Relaxed crystal structures

SrZr2SnS6 (Pmn21), relaxed in r2SCAN:
{"group": "Pmn2_1", "cell": {"a": 3.805, "b": 8.865, "c": 13.904}, "sites": [["Sr", "2a", 0, 0.7164, 0.675], ["Sn", "2a", 0, 0.2409, 0.7975], ["Zr", "2a", 0, 0.9347, 0.0499], ["Zr", "2a", 0, 0.4212, 0.4517], ["S", "2a", 0, 0.0328, 0.2127], ["S", "2a", 0, 0.5374, 0.2831], ["S", "2a", 0, 0.9141, 0.484], ["S", "2a", 0, 0.4135, 0.0175], ["S", "2a", 0, 0.7535, 0.8946], ["S", "2a", 0, 0.2586, 0.605]]}

SrZr2SnS6 (P21/m), relaxed in r2SCAN:
{"group": "P2_1/m", "cell": {"a": 9.013, "b": 3.8, "c": 13.984, "beta": 91.12}, "sites": [["Sr", "2e", 0.9681, 0.25, 0.6703], ["Sn", "2e", 0.5253, 0.25, 0.8032], ["Zr", "2e", 0.1678, 0.25, 0.0449], ["Zr", "2e", 0.677, 0.25, 0.4421], ["S", "2e", 0.2706, 0.25, 0.2211], ["S", "2e", 0.7892, 0.25, 0.2897], ["S", "2e", 0.1659, 0.25, 0.4817], ["S", "2e", 0.6642, 0.25, -0.0023], ["S", "2e", 0.0119, 0.25, 0.8932], ["S", "2e", 0.5084, 0.25, 0.6042]]}

La2SnO2S3 (Cmc21), relaxed in r2SCAN:
{"group": "Cmc2_1", "cell": {"a": 19.178, "b": 5.882, "c": 5.895}, "sites": [["La", "8b", 0.187, 0.2481, 0], ["Sn", "4a", 0, 0.8204, 0.9011], ["O", "8b", 0.2504, 0.0006, 0.2472], ["S", "8b", 0.116, 0.7371, 0.0039], ["S", "4a", 0, 0.2315, 0.9901]]}

Cs3Sn2Br7 (I4/mmm), relaxed in r2SCAN:
{"group": "I4/mmm", "cell": {"a": 5.82, "c": 29.653}, "sites": [["Cs", "2b", 0, 0, 0.5], ["Cs", "4e", 0, 0, 0.3196], ["Sn", "4e", 0, 0, 0.1004], ["Br", "2a", 0, 0, 0], ["Br", "8g", 0, 0.5, 0.0971], ["Br", "4e", 0, 0, 0.1981]]}

SrZr2SnS6 (Pmc21), relaxed in r2SCAN:
{"group": "Pmc2_1", "cell": {"a": 3.813, "b": 14.103, "c": 8.878}, "sites": [["Sr", "2b", 0.5, 0.9311, 0.555], ["Sn", "2a", 0, 0.5981, 0.529], ["Zr", "2a", 0, 0.8105, 0.1856], ["Zr", "2b", 0.5, 0.6988, 0.8591], ["S", "2a", 0, 0.9728, 0.2861], ["S", "2b", 0.5, 0.5456, 0.7167], ["S", "2a", 0, 0.7642, 0.6794], ["S", "2b", 0.5, 0.7509, 0.3475], ["S", "2a", 0, 0.6472, 0.0298], ["S", "2b", 0.5, 0.8585, 0.9949]]}

SrZr2SnS6 (Pmc21), relaxed in r2SCAN:
{"group": "Pmc2_1", "cell": {"a": 9.755, "b": 6.71, "c": 7.109}, "sites": [["Sr", "2a", 0, 0.7241, 0.052], ["Sn", "2b", 0.5, 0.7643, 0.9166], ["Zr", "4c", 0.2515, 0.2511, -0.0271], ["S", "2a", 0, 0.8488, 0.4522], ["S", "2b", 0.5, 0.6287, 0.5002], ["S", "4c", 0.1988, 0.4398, 0.2751], ["S", "4c", 0.3056, 0.0685, 0.659]]}
